Relaxed structures: HfNb on amorphous SiO2

The learned potential PET-MAD made the oxide and the electrode by melting and quenching. DFT then relaxed the atoms toward forces of 0.1 eV/Å.

A periodic stack of oxide and electrode (Hf30Nb30O68Si34), relaxed in r2SCAN:
162
Lattice="10.5 0 0 0 10.5 0 0 0 24.8025" pbc="T T T"
O 8.786 3.029 0.21
Si 6.257 5.123 0.199
Si 3.403 6.299 0.213
O 5.186 9.636 0.204
O 2.567 4.907 0.348
O 4.94 5.974 0.418
O 7.816 9.741 0.365
Si 3.973 0.18 0.595
O 0.248 5.795 0.801
Si 10.319 7.335 0.979
O 0.628 3.178 1.228
O 2.706 9.855 1.168
Si 1.279 4.678 1.318
O 9.704 0.805 1.415
Si 9.689 2.452 1.44
O 3.004 7.298 1.408
O 8.811 7.176 1.515
O 4.458 1.277 1.646
O 7.059 5.195 1.585
Si 8.363 10.403 1.761
O 0.695 8.234 2.011
Si 2.284 8.582 2.08
O 7.219 0.942 2.228
Si 7.849 6.279 2.475
O 8.866 2.847 2.786
O 3.495 3.307 2.897
O 1.595 4.979 2.877
Si 4.647 2.195 2.968
O 6.076 3.018 2.989
O 8.494 9.428 3.054
Si 7.446 2.191 3.24
O 6.946 7.357 3.269
O 8.588 5.353 3.585
O 2.725 8.902 3.604
Si 2.292 3.846 3.824
O 1.185 2.659 4.021
Si 7.359 8.734 4.114
O 4.616 1.356 4.342
O 7.539 1.753 4.811
Si 8.955 5.076 5.115
O 2.783 4.396 5.237
Si 2.746 8.539 5.188
O 1.909 7.161 5.322
Si 0.295 2.339 5.368
O 9.688 3.681 5.426
O 9.956 6.322 5.505
O 4.239 8.553 5.841
Hf 5.779 1.383 5.955
O 7.738 5.285 6.207
Hf 8.748 0.525 6.304
O 2.012 9.609 6.271
Nb 6.403 9.146 6.379
Si 0.893 6.503 6.455
Hf 8.482 7.223 7.023
Hf 2.467 4.08 7.178
Nb 1.578 1.26 7.333
Hf 3.782 9.666 7.627
Nb 9.902 3.2 7.784
Hf 0.583 8.94 7.876
Hf 6.842 4.454 8.059
Nb 7.214 1.699 8.598
Nb 4.157 2.117 8.7
Hf 0.588 5.738 8.931
Hf 7.701 9.434 8.946
Nb 9.898 0.88 9.214
Hf 5.617 7.282 9.185
Nb 1.374 3.011 9.808
Nb 2.719 7.825 9.757
Nb 2.051 0.126 9.869
Hf 8.377 6.528 9.887
Hf 3.609 4.901 10.114
Hf 4.941 10.047 10.408
Hf 9.013 3.491 10.525
Nb 10.246 8.883 10.605
Hf 6 2.757 10.845
Nb 7.878 0.529 11.516
Nb 1.279 6.461 11.476
Nb 6.236 5.443 11.605
Hf 3.274 1.895 11.741
Nb 7.056 8.276 11.78
Hf 0.222 1.046 12.398
Hf 4.212 7.398 12.356
Nb 2.18 9.442 12.437
Hf 9.059 5.949 12.697
Nb 0.893 3.949 12.802
Nb 9.631 8.75 13.056
Nb 5.159 10.207 13.242
Hf 3.637 4.55 13.343
Hf 8.556 3.011 13.388
Hf 5.729 2.326 13.839
Hf 1.306 6.779 14.117
Nb 8.011 0.229 14.346
Nb 2.693 1.56 14.451
Hf 6.609 5.173 14.513
Nb 6.199 8.322 14.831
Nb 3.193 9.081 14.879
Nb 0.047 2.104 15.3
Nb 9.684 4.887 15.378
Nb 8.934 7.417 15.421
Hf 0.447 9.64 15.453
Nb 3.906 6.346 15.714
Nb 1.809 4.259 15.807
Nb 4.544 3.658 16.058
Hf 5.218 0.561 16.204
Hf 7.601 2.591 16.163
Nb 2.297 0.831 16.806
Hf 7.907 9.614 16.923
Nb 1.258 6.742 16.952
Hf 6.613 6.526 17.085
Hf 3.995 8.546 17.375
O 6.953 0.938 17.887
O 9.149 1.724 18.853
O 1.592 1.753 19.073
Si 6.91 8.422 19.144
Si 7.572 1.519 19.287
O 6.315 6.807 19.32
O 4.321 2.375 19.508
O 6.858 2.939 19.627
O 1.068 6.031 19.552
Si 0.027 1.983 19.661
Si 2.832 2.187 20.113
O 10.416 3.549 20.132
O 5.743 9.305 20.073
Si 5.446 3.18 20.393
O 5.125 4.763 20.397
Si 1.095 4.596 20.471
O 7.973 8.608 20.459
O 2.425 3.691 20.561
O 7.44 0.683 20.671
Si 6.008 6.06 20.76
O 0.013 0.913 20.853
O 2.874 7.346 20.937
Si 1.34 6.883 21.002
Si 6.951 9.696 21.141
O 2.969 1.147 21.328
O 7.419 5.544 21.345
O 0.492 8.09 21.62
O 1.087 5.492 21.838
O 5.261 7.06 21.798
O 5.347 2.636 21.927
Si 3.821 7.703 22.212
Si 10.497 0.619 22.432
O 3.742 9.313 22.382
Si 2.949 0.205 22.647
O 7.746 2.826 22.63
Si 8.219 5.827 22.728
O 8.781 7.309 22.651
O 6.669 9.532 22.716
O 9.456 9.909 22.724
Si 9.954 8.356 22.865
O 1.382 10.482 22.947
O 9.365 4.705 23.009
O 10.234 2.068 23.105
Si 6.278 2.587 23.264
Si 9.092 3.166 23.439
O 3.235 6.998 23.546
O 7.15 5.864 23.903
O 3.558 0.892 23.976
O 6.36 1.199 24.041
Si 6.536 10.114 24.234
O 0.022 8.086 24.349
O 5.867 3.675 24.384

A periodic stack of oxide and electrode (Hf30Nb30O68Si34), relaxed in r2SCAN:
162
Lattice="10.5 0 0 0 10.5 0 0 0 27.0186" pbc="T T T"
O 7.054 7.518 0.035
O 2.323 7.3 0.09
O 5.58 5.257 0.384
Si 3.485 8.359 0.488
Si 5.347 3.743 0.911
O 7.323 10.027 0.931
Si 6.055 6.684 0.997
O 6.815 3.077 1.057
O 9.503 3.668 1.114
Si 0.373 4.545 1.2
O 4.721 7.585 1.207
O 1.713 3.655 1.427
O 2.989 9.493 1.514
Si 8.204 3.08 1.894
O 4.359 3.743 2.208
Si 7.971 0.013 2.327
O 8.518 1.54 2.271
O 2.9 1.525 2.408
O 0.188 5.574 2.44
O 6.898 6.37 2.35
Si 2.858 3.138 2.453
O 9.205 9.503 2.587
Si 2.683 10.459 2.755
O 7.879 3.993 3.194
O 1.145 10.23 3.155
Si 7.424 5.495 3.615
O 6.934 10.431 3.571
Si 10.402 9.357 3.654
O 0.292 7.813 3.809
O 2.44 3.688 3.913
Si 10.381 6.259 3.863
O 3.626 10.061 4.01
O 8.794 6.146 4.238
O 6.162 5.417 4.617
O 0.181 2.022 4.767
O 0.869 5.588 4.98
Si 6.762 0.312 5.147
O 9.906 9.966 5.082
Si 2.189 4.654 5.176
O 5.322 1.082 5.329
Si 3.924 0.233 5.454
O 3.549 5.493 5.454
Si 9.663 0.986 5.568
O 8.072 1.246 5.567
O 2.635 1.171 5.815
Si 5.12 5.698 5.831
Si 1.319 2.078 5.989
O 6.661 9.493 6.054
O 1.765 3.589 6.359
O 5.505 7.184 6.404
O 4.08 9.587 6.605
O 0.148 1.273 6.941
O 5.571 4.736 7.061
Si 5.706 8.766 7.242
Hf 6.928 6.276 7.998
Hf 9.933 5.898 8.155
Hf 3.228 9.648 8.657
Hf 5.707 3.528 8.785
Hf 8.824 8.435 8.866
Hf 10.366 0.843 9.057
Hf 1.483 4.603 9.743
Hf 1.194 7.739 9.709
Nb 7.593 0.629 9.779
Hf 8.803 3.528 9.86
Hf 3.994 6.576 9.871
Hf 5.986 8.618 9.882
Nb 4.733 0.948 10.194
Nb 2.167 1.558 10.559
Hf 6.773 5.613 10.752
Nb 3.808 3.849 11.137
Hf 9.843 6.11 11.198
Nb 0.521 9.906 11.435
Nb 6.385 2.544 11.456
Nb 3.355 9.286 11.523
Nb 8.411 8.736 11.651
Hf 9.045 1.335 12.118
Nb 0.739 3.336 12.14
Hf 2.331 6.061 12.526
Hf 5.136 7.275 12.632
Hf 6.204 10.095 12.706
Nb 8.268 4.115 12.753
Hf 3.886 1.564 13.148
Nb 5.314 4.479 13.348
Nb 7.891 6.789 13.542
Nb 0.376 8.063 13.451
Nb 1.126 0.711 13.803
Nb 10.325 5.358 14.2
Hf 6.909 2.01 14.298
Hf 3.368 9.028 14.344
Hf 8.818 10.04 14.507
Nb 9.596 2.758 14.782
Hf 2.191 3.65 14.763
Nb 7.459 4.792 15.624
Hf 4.651 5.985 15.673
Hf 6.49 8.248 15.687
Nb 5.575 0.147 15.913
Nb 4.891 2.984 15.931
Hf 1.874 6.545 15.9
Nb 0.837 9.349 15.909
Nb 2.772 1.021 16.045
Nb 9.37 7.291 16.03
Nb 0.179 1.484 16.722
Nb 3.533 8.905 17.192
Hf 7.613 1.965 17.273
Hf 10.006 4.68 17.362
Nb 8.761 9.681 17.35
Nb 2.897 4.137 17.509
Nb 7.054 6.626 17.779
Nb 5.596 4.316 18.072
Nb 0.841 7.766 18.202
Hf 4.163 1.318 18.469
Hf 6.211 9.447 18.491
Nb 1.208 10.368 18.518
Hf 4.093 6.592 18.59
O 9.319 5.041 19.23
Si 9.296 8.952 19.637
O 2.676 0.888 19.929
O 10.108 7.437 20.005
Si 9.579 5.982 20.498
O 1.17 2.899 20.698
Si 1.911 1.523 21.188
O 9.226 9.399 21.24
O 0.278 5.341 21.403
O 8.291 6.234 21.448
O 0.772 0.477 21.719
O 9.312 3.204 21.783
Si 0.306 3.777 21.758
O 2.906 1.969 22.4
O 6.811 2.818 22.412
Si 9.933 10.291 22.354
O 3.485 7.142 22.48
O 6.281 7.566 22.462
Si 8.362 2.389 22.789
Si 7.577 6.642 22.827
O 8.835 0.876 22.852
O 3.422 4.555 22.979
O 0.987 3.556 23.22
Si 4.858 7.736 23.197
Si 2.563 3.227 23.373
O 7.011 5.322 23.565
O 4.659 9.264 23.648
Si 3.359 6.002 23.695
O 10.304 9.427 23.679
Si 6.797 3.752 23.785
O 8.565 7.436 23.835
O 8.228 3.087 24.287
O 4.707 6.623 24.428
O 5.514 3.442 24.681
Si 9.604 8.358 24.676
O 2.178 5.956 24.78
O 2.933 2.857 24.889
O 4.636 0.941 25.071
Si 4.887 9.871 25.129
Si 4.422 2.485 25.382
O 0.266 7.512 25.383
O 6.402 9.603 25.557
O 8.858 9.089 25.921
Si 1.348 6.545 26.046
O 3.899 9.13 26.156
Si 7.43 9.048 26.655
O 0.587 5.362 26.844
O 4.503 2.8 26.941

A periodic stack of oxide and electrode (Hf30Nb30O68Si34), relaxed in r2SCAN:
162
Lattice="10.5 0 0 0 10.5 0 0 0 27.5017" pbc="T T T"
O 4.452 1.97 0.233
O 2.172 0.833 1.098
O 7.446 8.922 1.194
Si 8.811 8.048 1.286
Si 5.978 9.579 1.276
O 8.911 6.443 1.637
Si 5.06 2.002 1.723
O 5.906 0.615 1.899
O 5.578 3.552 2.08
O 5.151 8.472 2.113
O 0.087 0.269 2.572
Si 1.549 0.948 2.587
O 3.771 2.262 2.75
O 10.019 4.232 2.713
O 3.125 4.988 2.741
O 9.512 8.543 2.661
Si 9.75 5.814 2.903
Si 4.231 3.829 3.036
O 0.784 6.406 3.019
O 1.216 2.398 3.236
O 3.121 7.568 3.398
O 2.452 0.073 3.631
Si 2.294 6.18 3.555
Si 4.66 8.025 3.555
Si 9.685 9.863 3.556
O 8.24 0.05 3.822
Si 10.489 3.225 3.892
O 9.149 2.419 4.285
O 8.851 5.879 4.265
O 5.423 6.794 4.343
O 5.046 9.291 4.505
O 6.435 1.75 4.574
O 4.657 4.067 4.565
Si 8.027 1.359 4.755
O 10.292 9.566 5.026
Si 2.687 0.431 5.179
O 2.281 5.863 5.15
O 3.869 1.528 5.336
O 0.607 3.913 5.253
Si 5.424 1.533 5.815
O 1.296 0.905 5.857
Si 8.695 6.027 5.877
Si 5.841 6.788 5.913
Si 4.494 4.101 6.146
O 7.409 7.033 6.107
Si 4.729 9.375 6.1
O 3.139 9.642 6.078
O 8.122 1.151 6.333
Si 1.558 4.845 6.288
O 10 6.819 6.356
Si 0.262 10.084 6.551
O 5.563 0.148 6.673
O 5.469 2.899 6.747
O 2.982 3.954 6.685
O 5.355 5.403 6.655
O 8.371 4.725 6.811
O 5.089 7.957 6.761
Hf 0.927 7.316 7.6
Nb 0.964 2.084 7.68
Hf 8.805 1.425 8.199
Hf 6.844 4.078 8.314
Nb 9.685 4.613 8.759
Hf 8.202 8.179 9.09
Hf 0.458 9.904 9.12
Hf 2.075 4.438 9.281
Hf 2.929 1.244 9.647
Hf 5.09 6.395 9.755
Hf 6.154 0.891 10.123
Nb 0.241 2.172 10.235
Nb 0.264 7.089 10.229
Hf 2.972 8.592 10.248
Nb 7.779 5.65 10.502
Nb 7.997 2.856 10.825
Hf 4.989 3.687 10.855
Nb 8.761 10.47 10.855
Nb 6.041 8.748 11.151
Nb 10.298 4.669 11.595
Nb 2.875 5.887 11.554
Nb 1.29 10.303 11.938
Nb 2.348 2.81 11.965
Hf 8.611 7.97 12.059
Hf 4.113 0.352 12.377
Hf 6.102 5.854 12.728
Nb 4.067 8.059 12.841
Nb 10.141 1.624 12.857
Hf 1.083 7.298 13.211
Hf 7.152 0.397 13.254
Nb 5.37 2.693 13.561
Hf 8.208 3.567 13.746
Nb 3.584 4.556 13.732
Nb 8.902 6.291 14.192
Nb 2.306 1.778 14.427
Hf 0.653 4.318 14.37
Nb 6.498 8.101 14.538
Nb 9.64 9.263 14.483
Nb 1.767 9.541 14.963
Hf 3.56 7.037 15.339
Hf 4.584 10.293 15.484
Hf 6.332 5.293 15.739
Hf 9.989 1.591 15.826
Nb 0.652 7.058 16.126
Nb 6.897 2.204 16.201
Hf 4.254 3.11 16.227
Hf 7.492 10.004 16.269
Nb 9.108 4.244 16.645
Nb 8.533 7.088 16.781
Nb 2.295 1.025 17.025
Nb 1.482 3.829 16.957
Nb 5.637 7.873 17.262
Hf 10.288 9.551 17.483
Nb 3.928 5.674 17.691
Hf 2.845 8.727 17.667
Hf 5.023 1.031 18.256
Hf 6.178 3.903 18.368
Hf 7.995 1.075 18.667
Hf 0.293 1.901 18.82
Nb 3.184 3.284 18.851
Si 0.093 9.7 20.259
O 7.462 0.279 20.41
O 0.162 0.892 20.824
O 6.743 8.285 20.999
O 1.514 9.226 21.009
O 9.357 9.132 21.247
Si 7.778 9.532 21.37
O 2.449 6.828 21.495
O 5.002 6.235 21.615
O 4.149 8.754 21.628
Si 5.472 7.795 21.875
Si 2.552 8.409 21.89
O 0.655 3.035 22.068
O 2.902 4.383 22.141
Si 3.535 5.876 22.238
Si 0.231 1.487 22.329
O 7.453 9.88 22.941
Si 1.543 4.037 22.986
O 9.418 1.292 23.31
O 1.172 0.648 23.4
O 5.911 7.882 23.443
O 0.69 5.349 23.463
O 2.272 8.492 23.5
O 3.614 6.276 23.821
Si 6.665 9.141 24.139
O 1.937 3.248 24.338
Si 10.404 0.621 24.483
Si 2.863 7.475 24.631
O 5.521 10.088 24.814
Si 0.429 5.885 25
O 9.693 6.938 25.078
O 10.065 9.682 25.123
O 7.691 8.633 25.299
O 1.705 6.751 25.5
O 0.103 1.77 25.622
Si 1.07 3.087 25.704
O 3.785 8.294 25.662
Si 9.241 8.383 25.704
O 0.283 4.512 25.9
Si 4.442 9.738 25.98
O 3.243 0.335 26.179
O 2.13 2.757 26.864
Si 2.97 1.459 27.329
O 9.468 8.293 27.316
O 5.291 9.637 27.339
